Relaxed structures: amorphous La38Hf27Al20Ti15 oxide

A learned potential made each cell by melting and quenching, and DFT then relaxed it at 0 K.

A cell of the glass, with its volume free (Al8Hf10La14O63Ti5), relaxed in r2SCAN+rVV10:
100
Lattice="11.0488 0 0 0 11.0488 0 0 0 11.0488" pbc="T T T"
O 6.029 7.179 0.034
O 4.235 9.026 0.061
O 8.608 6.388 0.191
Ti 0.63 7.831 0.21
O 2.802 0.178 0.443
O 10.662 4.069 0.442
O 5.275 4.629 0.354
O 7.787 3.987 0.589
O 4.305 2.211 0.718
Ti 6.064 9.045 0.658
Al 2.743 9.454 1.04
O 2.387 7.648 1.111
O 2.615 4.794 1.204
Hf 6.843 5.788 1.212
O 0.951 9.636 1.386
O 5.627 10.907 1.464
Hf 1.177 3.394 1.6
O 10.869 6.894 1.552
La 8.82 1.696 1.737
O 0.258 1.594 1.772
Ti 4.163 0.681 2.005
La 9.013 8.645 2.024
Hf 4.317 3.975 2.064
O 6.474 8.53 2.312
O 5.21 5.86 2.523
O 3.263 10.11 2.64
O 9.673 10.729 2.558
O 6.029 3.234 2.74
O 2.884 2.47 2.806
O 8.037 6.399 2.807
O 8.899 3.704 3.098
O 0.606 4.613 3.099
Hf 9.802 5.522 3.219
La 1.745 6.829 3.194
La 0.727 11.027 3.324
O 4.665 0.825 3.808
O 7.676 1.309 3.785
O 10.437 7.485 3.968
O 3.768 7.63 4.115
La 5.357 9.596 4.124
O 3.679 4.577 4.157
Hf 7.302 3.26 4.287
O 7.986 9.502 4.403
Hf 5.18 6.207 4.51
Hf 3.681 2.246 4.824
Al 8.166 0.115 4.94
O 1.956 1.131 5.161
O 6.783 5.127 5.182
O 9.486 5.353 5.189
O 9.855 0.51 5.544
O 5.625 2.784 5.53
La 8.59 7.651 5.61
O 6.001 7.772 5.641
Al 2.86 4.998 5.656
O 1.395 5.869 5.666
O 8.459 2.774 6.022
Al 10.865 5.286 6.219
O 6.96 0.16 6.269
O 4.138 5.956 6.403
O 4.201 0.967 6.52
O 3.028 3.496 6.516
Al 9.983 2.123 6.565
Al 5.895 1.488 6.683
O 0.786 9.854 6.731
Hf 2.389 0.13 6.885
O 10.933 3.617 6.874
Al 10.287 10.576 7.011
O 3.347 9.494 7.16
La 7.622 4.413 7.424
O 10.523 6.594 7.353
Hf 5.532 7.295 7.593
O 9.122 9.427 7.599
O 7.496 6.826 7.686
La 1.661 7.672 7.757
O 10.361 1.039 7.972
Ti 3.971 4.316 8.004
O 6.625 2.194 8.132
O 5.508 5.249 8.457
O 5.829 9.107 8.496
O 2.593 5.23 8.675
O 3.837 7.576 8.741
O 2.366 0.503 8.846
La 7.463 10.833 8.869
O 4.038 2.951 9.159
La 0.57 4.134 9.205
O 9.248 4.663 9.18
La 9.154 7.45 9.23
Hf 3.933 9.715 9.182
O 4.894 0.418 9.662
O 0.577 6.634 9.865
O 1.891 9.132 9.863
Ti 3.301 1.571 10.229
La 6.263 2.637 10.416
La 0.476 0.008 10.549
O 8.164 1.224 10.594
O 1.661 2.492 10.6
La 3.823 6.396 10.745
O 10.293 8.965 10.673
Al 9.16 4.749 10.923
O 7.61 9.393 10.889

A cell of the glass, with its volume free (Al7Hf10La15O65Ti6), relaxed in r2SCAN+rVV10:
103
Lattice="11.2859 0 0 0 11.2859 0 0 0 11.2859" pbc="T T T"
O 4.477 9.963 0.136
O 5.678 7.632 0.329
O 8.144 3.282 0.388
O 2.41 7.714 0.491
Hf 7.751 7.804 0.535
O 10.576 10.54 0.792
O 5.934 0.723 0.993
Hf 6.52 4.405 0.968
Al 9.691 3.467 1.181
O 1.996 3.578 1.262
O 9.425 7.311 1.476
O 10.757 2.085 1.594
La 0.241 7.958 1.632
O 7.252 6.06 1.733
La 3.861 2.279 1.77
La 3.92 6.794 1.916
O 4.774 4.626 2.027
O 7.381 9.261 2.032
Hf 5.582 10.339 1.964
O 1.452 10.189 2.166
Hf 10.976 0.243 2.467
O 4.004 0.01 2.846
O 6.865 3.442 2.846
O 9.666 4.173 2.77
O 4.784 8.577 3.122
La 0.852 3.954 3.244
O 9.169 0.48 3.25
O 1.63 1.32 3.273
O 0.228 6.28 3.266
O 10.059 9.06 3.434
Al 2.418 10.891 3.446
La 9.002 6.353 3.566
Al 5.487 4.177 3.667
O 6.555 11.128 3.71
Hf 8.25 9.992 3.75
O 2.826 6.036 4.072
La 8.537 2.609 4.235
O 4.23 3.047 4.15
O 5.685 5.762 4.413
O 0.236 10.965 4.454
O 1.501 8.488 4.645
Hf 5.665 7.833 4.75
O 7.611 8.219 4.748
O 11.036 2.374 4.802
Ti 1.32 6.552 4.961
La 5.011 0.775 5.137
Ti 1.089 1.17 5.143
O 2.714 11.094 5.192
Hf 11.008 9.157 5.304
O 0.987 4.778 5.533
O 6.491 2.844 5.587
O 10.521 7.236 5.628
O 9.12 10.334 5.726
O 9.327 4.793 5.759
O 5.363 9.621 5.83
O 2.221 2.295 6.214
La 3.907 5.155 6.209
O 4.659 7.24 6.358
La 3.12 9.059 6.644
O 8.83 1.949 6.728
O 2.103 6.816 6.728
Al 9.711 6.2 6.776
Al 9.496 0.317 6.902
O 11.239 0.772 6.989
La 10.924 3.489 6.999
O 6.476 0.657 7.09
O 0.627 9.409 7.12
Ti 7.037 2.307 7.224
O 8.301 6.935 7.476
La 7.235 9.282 7.465
O 6.214 4.67 7.75
Ti 2.618 1.918 7.92
Al 0.755 10.857 8.03
O 10.829 5.762 8.149
O 2.448 0.101 8.156
O 4.347 2.369 8.231
O 9.028 10.72 8.32
O 1.348 2.928 8.717
Ti 7.253 5.956 8.701
O 3.528 5.122 8.828
O 6.163 7.412 8.818
O 5.61 10.019 8.943
O 8.868 4.296 8.969
La 1.76 6.626 9.072
O 3.072 8.573 9.138
O 6.88 2.422 9.193
Hf 5.071 4.009 9.338
O 0.249 10.723 9.67
Al 8.406 2.902 9.951
Ti 10.038 5.701 9.973
Hf 4.903 8.514 9.978
La 5.283 0.719 10.131
O 9.526 1.555 10.159
O 8.489 6.619 10.204
O 6.397 5.168 10.327
Hf 9.581 10.835 10.293
O 11.236 6.935 10.528
O 8.177 9.451 10.642
La 0.9 2.41 10.941
O 2.824 1.062 11.086
O 5.035 3.121 11.139
La 2.134 10.117 11.108
O 10.568 4.312 11.177

A cell of the glass, with its volume free (Al7Hf10La13O62Ti6), relaxed in r2SCAN+rVV10:
98
Lattice="11 0 0 0 11 0 0 0 11" pbc="T T T"
O 6.638 4.846 0.413
La 5.221 0.918 0.475
O 1.433 6.142 0.659
O 4.241 3.157 0.78
Ti 0.603 4.479 0.786
O 9.714 4.457 1.023
O 1.53 8.772 1.022
O 6.563 9.958 1.015
Hf 3.369 7.181 1.166
O 6.847 2.312 1.291
O 5.615 7.018 1.386
O 1.309 0.834 1.465
O 4.17 8.993 1.558
Ti 5.865 3.775 1.67
La 8.135 6.273 1.714
Hf 8.523 10.574 1.753
Hf 2.678 10.311 1.889
O 8.428 8.539 2.001
O 9.427 1.481 2.11
O 3.921 0.755 2.417
O 0.934 3.907 2.442
Al 10.96 0.779 2.564
Hf 6.13 8.654 2.613
O 10.373 10.141 2.631
La 0.155 7.971 2.93
O 7.247 4.336 2.992
O 2.994 6.879 3.035
O 4.736 4.065 3.198
La 2.922 2.621 3.302
O 7.124 10.604 3.31
La 9.631 3.568 3.457
O 9.571 6.068 3.639
O 2.113 9.499 3.641
O 0.45 1.624 4.024
O 7.107 7.416 4.08
O 4.838 8.964 4.098
Al 3.198 8.198 4.205
Ti 6.704 0.812 4.62
O 5.265 1.9 4.676
Hf 6.126 3.849 4.68
O 7.825 2.266 4.818
O 1.108 7.396 4.928
Al 8.338 6.462 4.964
O 7.921 4.782 5.506
O 2.995 3.301 5.672
O 5.207 5.362 5.706
Ti 0.436 1.135 5.819
O 3.481 7.854 5.935
O 2.288 0.659 5.961
Al 0.104 6.553 6.059
O 6.633 10.868 6.137
O 0.396 4.831 6.24
O 9.475 7.121 6.156
O 9.997 2.355 6.277
La 2.928 5.521 6.3
La 5.719 8.639 6.267
O 10.793 10.578 6.317
Ti 8.328 3.046 6.694
O 6.361 3.361 6.811
Al 2.661 2.13 6.891
La 1.868 9.324 6.93
O 6.976 6.886 7.039
Ti 6.256 5.236 7.321
O 1.042 2.045 7.539
O 0.971 7.075 7.566
La 5.562 1.258 7.822
O 9.077 4.257 7.832
O 3.937 9.952 7.761
Hf 0.047 3.784 7.997
O 7.93 1.81 8.066
La 9.507 0.081 8.38
O 2.157 4.694 8.435
O 4.767 5.35 8.443
O 8.174 9.2 8.411
O 3.419 2.201 8.485
La 9.056 6.891 8.547
O 7.217 5.276 9.028
O 0.667 10.301 9.224
O 10.339 2.313 9.473
O 10.805 5.148 9.53
Hf 1.421 6.359 9.467
Al 4.05 9.511 9.478
O 5.724 10.675 9.524
O 5.643 2.782 9.647
O 2.582 8.206 9.638
O 5.295 8.215 9.674
Hf 3.842 3.832 9.814
O 10.906 7.738 9.956
La 1.469 1.333 10.079
Hf 7.142 9.318 10.123
La 8.165 3.27 10.163
Hf 5.847 6.328 10.181
Al 1.073 8.982 10.314
O 7.645 7.375 10.491
O 1.849 3.541 10.732
O 3.878 5.754 10.736
O 3.201 10.654 10.656
O 8.645 10.694 10.702

A cell of the glass, with its volume free (Al8Hf10La14O63Ti5), relaxed in r2SCAN+rVV10:
100
Lattice="11.2069 0 0 0 11.2069 0 0 0 11.2069" pbc="T T T"
La 2.639 4.902 0.019
O 6.255 6.775 0.223
La 10.026 4.315 0.339
O 1.702 0.219 0.426
O 8.644 7.824 0.51
O 11.061 9.194 0.608
Hf 3.752 11 0.641
O 5.311 1.091 0.688
Hf 4.445 7.795 0.828
O 9.314 2.023 0.851
Hf 7.315 1.607 1.076
O 0.682 3.407 1.52
O 3.052 9.17 1.472
O 3.6 6.274 1.814
La 0.093 1.164 1.91
O 3.256 3.218 1.888
O 8.527 5.17 1.974
Hf 7.382 6.938 2.019
O 6.612 3.123 2.198
O 5.815 8.188 2.357
O 9.538 10.943 2.71
O 3.767 11.204 2.768
O 7.004 0.566 2.941
La 10.583 8.736 2.92
Ti 1.943 3.577 3.081
Ti 7.625 4.233 3.327
O 6.418 5.673 3.312
O 8.442 7.86 3.431
La 4.854 2.013 3.468
O 0.964 5.148 3.605
Hf 2.714 9.587 3.6
O 0.872 10.579 3.57
O 8.833 2.641 3.717
O 1.469 7.886 3.737
Ti 8.614 0.771 3.825
O 1.3 2.051 3.917
La 4.266 6.202 3.99
La 6.204 9.583 4.245
O 3.326 3.834 4.457
O 4.149 8.533 4.461
O 8.614 5.147 4.796
Ti 0.823 6.431 4.832
O 6.391 3.437 4.882
O 10.412 7.301 4.916
O 10.234 1.018 5.149
Al 8.686 6.902 5.12
O 8.07 10.883 5.282
Hf 1.036 0.54 5.351
O 5.419 0.5 5.377
O 7.231 7.843 5.621
O 2.566 10.477 5.611
O 2.539 6.331 5.663
La 9.765 3.446 5.835
O 0.298 4.976 6.401
Al 9.439 0.028 6.462
Ti 6.162 3.804 6.598
La 2.534 3.989 6.744
Hf 6.686 0.477 6.892
O 1.56 1.797 6.854
O 11.075 10.636 6.893
O 4.894 5.058 6.961
O 5.98 9.709 6.97
O 8.541 1.534 7.053
O 8.897 6.806 7.145
Al 2.515 7.234 7.146
O 0.959 7.964 7.237
O 5.608 2.275 7.386
O 7.792 4.174 7.422
Hf 7.503 8.529 7.477
O 3.936 8.03 7.702
O 8.529 10.243 7.655
La 3.737 10.286 7.718
Al 0.248 9.344 8.032
Al 7.979 5.706 8.161
O 2.51 5.86 8.274
La 11.101 6.17 8.601
O 6.61 6.783 8.58
Hf 4.558 6.24 8.824
O 6.223 0.224 8.913
O 10.268 8.568 9.104
O 1.513 9.944 9.132
La 1.278 1.568 9.22
O 10.545 3.098 9.349
O 2.638 3.217 9.276
La 8.88 1.574 9.439
O 7.466 8.838 9.663
O 3.523 0.473 9.787
La 4.97 2.371 9.77
O 8.713 5.861 9.751
O 4.768 4.683 9.942
Al 6.49 10.283 10.217
O 10.565 11.137 10.222
Al 7.55 7.129 10.342
O 3.624 7.086 10.371
O 7.203 2.598 10.528
O 0.509 5.63 10.673
Hf 9.36 9.455 10.673
Al 0.841 10.177 10.752
O 5.072 9.634 10.998
O 7.87 10.939 11.126

A cell of the glass, with its volume free (Al7Hf10La15O65Ti6), relaxed in r2SCAN+rVV10:
103
Lattice="11.1329 0 0 0 11.1329 0 0 0 11.1329" pbc="T T T"
Hf 10.882 7.054 0.272
O 8.276 3.108 0.435
O 9.284 8.316 0.399
La 5.686 10.391 0.391
O 1.966 2.174 0.492
La 9.523 1.046 0.586
Ti 4.009 2.416 0.676
O 5.523 3.637 1.014
O 5.427 8.046 0.968
O 1.305 7.951 1.191
O 3.801 0.689 1.711
O 7.571 5.43 1.708
O 3.672 6.147 1.664
O 1.155 10.9 1.783
Al 4.49 4.634 2.035
Al 9.051 9.037 1.986
O 8.334 10.61 1.986
O 10.348 6.141 2.116
Hf 7.313 3.415 2.197
Al 4.254 7.759 2.233
La 1.431 5.132 2.387
O 0.428 3.044 2.468
O 3.267 3.429 2.507
O 3.352 9.25 2.636
Hf 1.766 1.567 2.665
O 8.718 1.924 2.684
O 7.881 7.908 2.651
Ti 1.264 9.208 2.681
O 6.162 1.886 2.893
O 10.517 9.065 2.941
O 5.901 10.005 3.048
Hf 8.688 6.097 3.27
O 5.506 4.692 3.467
Ti 4.22 10.839 3.55
Hf 7.493 0.494 3.6
O 8.183 4.199 3.924
O 1.522 7.154 3.864
O 4.78 7.382 3.898
O 0.467 0.971 4.138
O 3.19 1.241 4.165
Ti 6.766 8.608 4.185
La 10.308 2.831 4.483
O 1.483 9.692 4.454
Al 5.61 6.012 4.594
O 8.07 9.711 4.557
O 7.211 6.738 4.743
O 1.087 4.651 4.833
O 5.757 0.54 4.921
La 4.931 2.781 4.911
O 9.827 5.925 5.082
La 10.382 10.161 5.143
O 8.612 1.034 5.217
Ti 0.452 6.492 5.175
O 3.868 10.179 5.222
La 2.962 8.136 5.625
O 5.91 8.858 5.883
O 5.356 5.399 6.202
O 0.07 8.118 6.247
Al 5.529 10.579 6.303
La 2.284 0.701 6.446
O 0.751 2.51 6.39
La 7.827 4.637 6.413
O 6.537 2.642 6.742
O 3.447 2.937 6.685
O 1.603 6.234 6.669
O 9.299 2.943 6.804
Hf 1.823 4.184 6.831
Al 7.951 1.503 6.851
O 0 0.109 7.168
O 7.014 11.046 7.207
O 4.407 10.845 7.631
La 6.138 7.389 7.738
O 8.179 6.391 7.788
Hf 10.717 2.041 8.047
La 10.395 6.531 8.027
O 3.817 7.935 8.004
O 0.278 4.238 8.247
O 9.302 9.116 8.168
O 8.923 1.044 8.341
O 2.016 10.004 8.278
O 2.774 4.68 8.649
Al 3.693 9.584 8.581
Hf 0.041 9.691 8.569
La 5.055 3.566 8.833
O 1.579 1.879 8.899
Hf 7.934 10.399 8.857
O 7.556 3.958 9.03
O 6.63 8.957 9.505
O 5.388 5.961 9.598
O 0.396 7.853 9.563
O 10.426 2.804 10.044
Hf 1.525 3.618 10.02
Ti 8.925 3.98 10.14
La 3.253 6.595 10.138
O 10.915 10.852 10.099
O 3.797 9.632 10.317
O 4.636 1.535 10.392
O 9.455 5.758 10.355
O 7.645 0.161 10.616
La 2.093 0.065 10.68
O 3.448 3.969 10.824
O 1.056 5.389 11.032
La 7.183 6.915 11.092

A cell of the glass, with its volume free (Al8Hf10La14O63Ti5), relaxed in r2SCAN+rVV10:
100
Lattice="11.2467 0 0 0 11.2467 0 0 0 11.2467" pbc="T T T"
O 9.231 9.603 0.108
O 8.806 0.852 0.218
O 4.244 9.598 0.22
O 3.651 0.89 0.393
O 4.205 6.979 0.463
Hf 7.451 10.579 0.535
O 2.302 5.286 0.761
O 9.85 3.202 0.899
Hf 8.691 7.715 0.88
Al 0.37 9.058 1.038
O 9.945 5.951 1.089
Hf 10.866 1.437 1.225
O 1.201 2.588 1.292
Hf 8.442 4.513 1.429
O 0.364 10.735 1.536
La 3.47 2.951 1.586
O 6.771 3.357 1.728
O 1.886 8.42 1.662
O 7.494 6.373 1.76
O 10.383 8.27 2.034
O 6.607 0.172 2.136
Hf 2.952 6.793 2.067
La 3.201 10.562 2.1
O 7.952 9.255 2.222
O 10.228 1.247 3.161
O 3.975 4.904 3.173
O 4.267 7.561 3.323
O 8.811 4.354 3.427
O 1.561 5.924 3.448
O 4.511 1.693 3.478
Ti 6.72 9.955 3.497
La 10.012 10.204 3.507
La 6.821 2.043 3.617
La 6.146 5.99 3.572
La 10.534 6.356 3.64
O 4.893 10.103 3.764
O 2.04 0.038 4.119
O 2.197 2.977 4.283
Ti 2.622 4.743 4.404
O 6.764 8.33 4.375
O 7.752 11.052 4.54
O 10.801 8.26 4.89
Hf 3.385 1.285 5.116
La 0.079 2.162 5.118
Hf 4.558 8.551 5.134
O 6.637 4.081 5.161
O 8.347 6.424 5.256
O 10.776 4.648 5.39
Hf 8.607 4.443 5.48
O 5.453 6.709 5.721
O 2.781 8.159 5.766
O 10.438 10.595 5.945
O 9.039 2.34 6.038
O 2.883 5.081 6.144
La 1.628 10.021 6.139
O 3.941 10.712 6.179
Ti 7.195 7.613 6.329
O 4.316 2.497 6.445
Al 10.213 8.832 6.413
O 1.76 1.221 6.503
O 5.899 9.024 6.703
O 8.555 8.796 6.84
La 8.298 0.018 6.931
La 5.153 4.941 7.144
O 6.136 0.451 7.413
O 8.748 4.446 7.545
La 0.891 5.283 7.545
Al 5.039 10.306 7.54
Al 9.532 2.898 7.706
O 0.02 2.952 7.67
Al 5.13 1.813 7.819
O 7.195 6.506 7.775
O 11.234 8.244 7.755
O 5.965 3.193 8.463
O 1.998 10.032 8.563
La 1.786 1.695 8.811
O 8.755 1.817 8.801
O 9.605 10.529 8.909
O 4.061 0.978 8.956
Ti 1.332 8.473 9.041
Hf 8.57 5.754 9.117
O 4.816 9.642 9.142
O 10.541 5.39 9.231
O 2.159 6.887 9.224
O 2.186 4.171 9.295
O 4.914 6.606 9.328
Al 9.835 9.061 9.804
Al 9.625 0.766 9.887
O 9.011 7.518 9.995
O 11.224 1.301 10.344
Hf 3.538 5.5 10.329
Al 4.485 11.08 10.367
O 6.23 0.269 10.53
Ti 5.115 8.209 10.474
O 0.243 8.765 10.528
La 6.546 2.648 10.591
O 7.906 4.671 10.599
O 4.563 3.927 10.99
O 6.78 8.569 11.145
La 0.274 4.51 11.157
